Relaxed structures: I4/mmm Nd2O2Te(103) on P-4m2 CdZnTe2(112) [zincblende (110)]

3 cells of Nd2O2Te(103) on 2 of CdZnTe2(112), with [33-1] along [20-1]; the film is strained by +3.2% and +1.1% in the plane and −1.2% along its normal. The learned potential PET-MAD placed the film on the substrate, for up to three pairs of terminations. DFT then relaxed up to 6 Å on each side of the interface, with the rest of the substrate held and the rest of the film rigid, and the same atoms of each slab alone.

The interface (20 Cd, 42 Nd, 42 O, 61 Te and 20 Zn atoms), relaxed in r2SCAN+rVV10:
185
Lattice="6.2657 8.9427 0 -6.2657 8.9427 0 0 0 56" pbc="T T F"
Te -4.73 8.486 7.191
Te 1.535 8.486 7.191
Te 1.324 4.248 7.355
Te 1.324 13.191 7.355
Zn -3.578 6.335 8.043
Zn 2.688 6.335 8.043
Cd -3.586 10.868 8.005
Cd 2.679 10.868 8.005
Zn 0.023 4.149 9.636
Te -1.536 6.304 9.636
Cd 0.087 8.62 9.597
Zn 0.023 13.092 9.636
Te -1.536 15.247 9.636
Cd 0.087 17.563 9.597
Te -1.519 10.94 9.833
Te 4.747 10.94 9.833
Te 1.564 4.096 11.82
Te 1.564 13.039 11.82
Cd -3.133 6.423 11.934
Cd 3.133 6.422 11.934
Zn -3.133 10.894 11.934
Zn 3.133 10.894 11.934
Te -4.699 8.753 12.026
Te 1.566 8.753 12.026
Te -1.566 10.84 14.076
Te 4.699 10.84 14.076
Cd 0 4.228 14.169
Zn 0 8.699 14.169
Cd 0 13.17 14.169
Zn 0 17.642 14.169
Te -1.566 6.558 14.262
Te -1.566 15.5 14.262
Te -4.699 8.645 16.312
Te 1.566 8.645 16.312
Zn -3.133 6.504 16.404
Zn 3.133 6.504 16.404
Cd -3.133 10.975 16.404
Cd 3.133 10.975 16.404
Te 1.566 4.362 16.497
Te 1.566 13.305 16.497
Te -1.566 6.45 18.547
Te -1.566 15.393 18.547
Zn 0 4.309 18.64
Cd 0 8.78 18.64
Zn 0 13.251 18.64
Cd 0 17.723 18.64
Te -1.566 11.11 18.732
Te 4.699 11.11 18.732
Te 1.566 4.255 20.782
Te 1.566 13.198 20.782
Cd -3.133 6.585 20.875
Cd 3.133 6.585 20.875
Zn -3.133 11.056 20.875
Zn 3.133 11.056 20.875
Te -4.699 8.915 20.968
Te 1.566 8.915 20.968
Te -1.514 11.021 22.95
Te 4.694 10.975 23.028
Cd -0.072 4.38 23.066
Zn -0.006 8.872 23.111
Te -1.451 15.627 23.094
Te -1.589 6.722 23.217
Zn 0.049 17.794 23.16
Cd 0.148 13.299 23.265
Zn 3.05 6.726 25.003
Cd -3.232 10.969 25.113
Te 1.702 4.481 25.229
Te 1.599 8.917 25.209
Zn -3.088 6.553 25.414
Te -4.746 8.648 25.4
Cd 3.245 11.215 25.431
Te 1.518 13.438 25.765
Te 4.207 6.655 27.308
Te -1.335 6.544 27.41
Zn 0.546 4.688 27.547
Te -1.725 11.1 27.474
Te -1.119 2.464 27.555
Cd 0.131 8.892 27.629
Zn -0.6 13.472 27.593
Cd 6.013 8.749 27.66
O 1.316 4.694 29.396
O -0.57 13.666 29.621
O -2.889 4.744 29.932
Nd 3.425 5.528 30.229
Te 1.393 8.681 30.209
Nd 1.359 2.46 30.323
Nd -0.856 5.574 30.414
Nd -0.704 11.422 30.433
Nd 3.461 11.461 30.378
Te -2.834 8.531 30.624
Te 5.713 8.463 30.553
Nd 1.404 14.51 30.598
O -2.831 12.323 31.029
O -0.684 3.337 31.093
O 1.358 12.25 31.164
O 1.382 2.025 32.596
O 3.487 10.901 32.628
O -0.727 10.94 32.679
Te 1.407 5.803 33.122
Nd 3.491 8.645 33.282
Nd -4.851 8.689 33.276
Nd -0.741 8.67 33.271
Nd -2.814 11.78 33.344
Te -0.74 14.637 33.295
Nd -0.707 2.809 33.356
Te -2.778 5.676 33.388
Nd 1.394 11.729 33.41
O 1.393 9.488 34.013
O 5.562 9.52 34.035
O -2.796 9.564 34.07
O -4.879 8.121 35.541
O -0.702 8.121 35.541
O 3.475 8.121 35.541
Te 1.387 2.942 36.239
Nd -0.703 5.784 36.214
Nd 3.474 5.784 36.214
Te -0.702 11.884 36.239
Te 3.475 11.884 36.239
Nd 1.386 14.726 36.214
Nd -2.79 9.047 36.267
Nd 1.387 9.047 36.267
Nd 5.564 9.047 36.267
O -2.792 6.704 36.943
O 1.385 6.704 36.943
O -0.704 15.647 36.943
O -0.702 5.314 38.45
O 3.475 5.314 38.45
O 1.387 14.256 38.45
Nd -0.703 2.976 39.123
Te -4.879 9.076 39.148
Te -0.702 9.076 39.148
Te 3.475 9.076 39.148
Nd -2.791 11.918 39.123
Nd 1.386 11.918 39.123
Nd -2.79 6.24 39.175
Nd 1.387 6.24 39.175
Nd -0.702 15.182 39.175
O 1.385 3.896 39.852
O -0.704 12.839 39.852
O 3.474 12.839 39.852
O -0.702 2.506 41.358
O -2.791 11.448 41.358
O 1.387 11.448 41.358
Nd -2.791 9.111 42.031
Nd 1.386 9.111 42.031
Nd 5.563 9.111 42.031
Nd 1.387 3.432 42.084
Te -0.702 6.268 42.056
Te 3.475 6.268 42.056
Nd -0.702 12.374 42.084
Nd 3.476 12.374 42.084
Te 1.387 15.211 42.056
O -4.881 10.031 42.76
O -0.704 10.031 42.76
O 3.474 10.031 42.76
O -2.791 8.664 44.309
O 1.386 8.664 44.309
O 5.563 8.664 44.309
Nd -2.794 6.41 44.95
Nd 1.383 6.41 44.95
Nd -0.705 15.353 44.95
Te -0.701 3.5 45.078
Nd -4.882 9.574 45.112
Nd -0.704 9.574 45.112
Nd 3.473 9.574 45.112
Te -2.79 12.442 45.078
Te 1.387 12.442 45.078
O -4.881 7.253 45.749
O -0.704 7.253 45.749
O 3.473 7.253 45.749
O -2.794 5.937 47.285
O 1.384 5.937 47.285
O -0.705 14.88 47.285
Nd 1.376 3.715 47.992
Nd -0.706 6.833 48.01
Nd 3.471 6.833 48.01
Te -2.798 9.624 48.001
Te 1.379 9.624 48.001
Te 5.556 9.624 48.001
Nd -0.713 12.658 47.992
Nd 3.465 12.658 47.992
Nd 1.382 15.776 48.01
O -0.703 4.567 48.668
O -2.792 13.51 48.668
O 1.385 13.51 48.668

The strained slab of I4/mmm Nd2O2Te(103) alone (42 Nd, 42 O and 21 Te atoms), relaxed in r2SCAN+rVV10:
105
Lattice="6.2657 8.9427 0 -6.2657 8.9427 0 0 0 33.6" pbc="T T F"
O -2.781 4.723 7.402
O 1.396 4.723 7.402
O -0.693 13.666 7.402
Nd 1.396 2.495 8.097
Nd -0.693 5.539 8.098
Nd 3.484 5.539 8.098
Te -2.783 8.654 8.074
Te 1.395 8.654 8.074
Te 5.572 8.654 8.074
Nd -0.693 11.437 8.097
Nd 3.484 11.437 8.097
Nd 1.395 14.482 8.098
O -0.693 3.348 8.778
O -2.781 12.291 8.778
O 1.396 12.291 8.778
O 1.396 2.056 10.319
O -0.693 10.998 10.319
O 3.484 10.998 10.319
Te -2.779 5.768 10.929
Te 1.398 5.768 10.929
Nd -4.87 8.703 10.903
Nd -0.693 8.703 10.903
Nd 3.484 8.703 10.903
Te -0.691 14.71 10.929
Nd -0.693 2.853 11.064
Nd -2.781 11.796 11.064
Nd 1.396 11.796 11.064
O -2.781 9.567 11.694
O 1.396 9.567 11.694
O 5.573 9.567 11.694
O -4.869 8.17 13.194
O -0.692 8.17 13.194
O 3.485 8.17 13.194
Te 1.396 2.99 13.891
Nd -0.693 5.832 13.867
Nd 3.484 5.832 13.867
Nd -2.78 9.096 13.919
Nd 1.397 9.096 13.919
Nd 5.574 9.096 13.919
Te -0.692 11.932 13.891
Te 3.485 11.932 13.891
Nd 1.396 14.775 13.867
O -2.782 6.752 14.596
O 1.395 6.752 14.596
O -0.694 15.695 14.596
O -0.692 5.362 16.102
O 3.485 5.362 16.102
O 1.396 14.305 16.102
Nd -0.693 3.024 16.775
Nd -2.78 6.288 16.828
Nd 1.397 6.288 16.828
Te -4.869 9.124 16.8
Te -0.692 9.124 16.8
Te 3.485 9.124 16.8
Nd -2.781 11.967 16.775
Nd 1.396 11.967 16.775
Nd -0.692 15.23 16.828
O 1.395 3.944 17.504
O -0.694 12.887 17.504
O 3.483 12.887 17.504
O -0.692 2.554 19.011
O -2.781 11.497 19.011
O 1.396 11.497 19.011
Nd 1.397 3.48 19.736
Te -0.692 6.317 19.708
Te 3.485 6.317 19.708
Nd -2.781 9.159 19.683
Nd 1.396 9.159 19.683
Nd 5.573 9.159 19.683
Nd -0.692 12.423 19.736
Nd 3.485 12.423 19.736
Te 1.396 15.259 19.708
O -4.871 10.079 20.413
O -0.694 10.079 20.413
O 3.483 10.079 20.413
O -2.781 8.712 21.961
O 1.396 8.712 21.961
O 5.573 8.712 21.961
Nd -2.784 6.459 22.602
Nd 1.393 6.459 22.602
Nd -0.696 15.401 22.602
Te -0.691 3.548 22.73
Te -2.78 12.491 22.73
Te 1.397 12.491 22.73
Nd -4.872 9.622 22.764
Nd -0.695 9.622 22.764
Nd 3.482 9.622 22.764
O -4.872 7.301 23.401
O -0.694 7.301 23.401
O 3.483 7.301 23.401
O -2.784 5.986 24.937
O 1.393 5.986 24.937
O -0.695 14.928 24.937
Nd 1.386 3.763 25.645
Nd -0.703 12.706 25.645
Nd 3.474 12.706 25.645
Nd -0.697 6.882 25.662
Nd 3.48 6.882 25.662
Te -2.788 9.672 25.653
Te 1.389 9.672 25.653
Te 5.566 9.672 25.653
Nd 1.392 15.824 25.662
O -0.694 4.615 26.32
O -2.782 13.558 26.32
O 1.395 13.558 26.32
